Relaxed structures: F-43m SiGe(110) on R-3 CaSnO3(10-14)

2 cells of SiGe(110) on 1 of CaSnO3(10-14), with [001] along [1-210]; the film is strained by +4.1% and −0.5% in the plane and −0.5% along its normal. The learned potential PET-MAD placed the film on the substrate, for up to three pairs of terminations. DFT then relaxed up to 6 Å on each side of the interface, with the rest of the substrate held and the rest of the film rigid, and the same atoms of each slab alone.

The strained slab of F-43m SiGe(110) alone (Ge24H4Si24), relaxed in r2SCAN+rVV10:
52
Lattice="5.5036 0 0 0 8.1387 0 0 0 36" pbc="T T F"
Ge 2.063 3.269 6.572
Ge 2.062 7.338 6.573
Si 3.198 1.235 7.31
Si 3.199 5.304 7.309
Si 0.883 3.268 8.713
Si 0.882 7.338 8.713
Ge 5.053 1.234 8.757
Ge 5.053 5.303 8.756
Si 3.59 1.233 10.712
Ge 2.237 3.268 10.699
Si 3.591 5.302 10.711
Ge 2.237 7.337 10.699
Ge 5.004 1.231 12.663
Si 0.843 3.265 12.662
Ge 5.004 5.3 12.663
Si 0.843 7.335 12.662
Si 3.595 1.231 14.607
Ge 2.252 3.266 14.608
Si 3.595 5.3 14.607
Ge 2.252 7.335 14.608
Ge 5.004 1.231 16.553
Si 0.843 3.265 16.552
Ge 5.004 5.3 16.553
Si 0.843 7.335 16.552
Si 3.595 1.231 18.497
Ge 2.252 3.266 18.497
Si 3.595 5.3 18.497
Ge 2.252 7.335 18.497
Ge 5.004 1.231 20.442
Si 0.843 3.265 20.442
Ge 5.004 5.3 20.442
Si 0.843 7.335 20.442
Si 3.595 1.231 22.387
Ge 2.252 3.266 22.387
Si 3.595 5.3 22.387
Ge 2.252 7.335 22.387
Ge 5 1.234 24.331
Si 0.844 3.27 24.333
Ge 5 5.303 24.331
Si 0.844 7.339 24.333
Si 3.589 1.238 26.276
Ge 2.252 3.272 26.274
Si 3.589 5.307 26.276
Ge 2.252 7.342 26.274
Ge 5.026 1.243 28.179
Si 0.825 3.278 28.192
Ge 5.026 5.312 28.179
Si 0.825 7.347 28.192
H 4.149 1.245 29.444
H 1.685 3.279 29.414
H 4.149 5.314 29.444
H 1.685 7.348 29.414
